Relaxed crystal structures

DyCo2In (Pmma), relaxed in r2SCAN:
{"group": "Pmma", "cell": {"a": 4.97, "b": 3.997, "c": 7.246}, "sites": [["Dy", "2e", 0.25, 0, 0.2888], ["Co", "2b", 0, 0.5, 0], ["Co", "2e", 0.25, 0, 0.9169], ["In", "2f", 0.25, 0.5, 0.6474]]}

DyCo2Ga (Pmma), relaxed in r2SCAN:
{"group": "Pmma", "cell": {"a": 4.85, "b": 3.952, "c": 6.797}, "sites": [["Dy", "2e", 0.25, 0, 0.3139], ["Co", "2b", 0, 0.5, 0], ["Co", "2e", 0.25, 0, 0.9003], ["Ga", "2f", 0.25, 0.5, 0.6631]]}
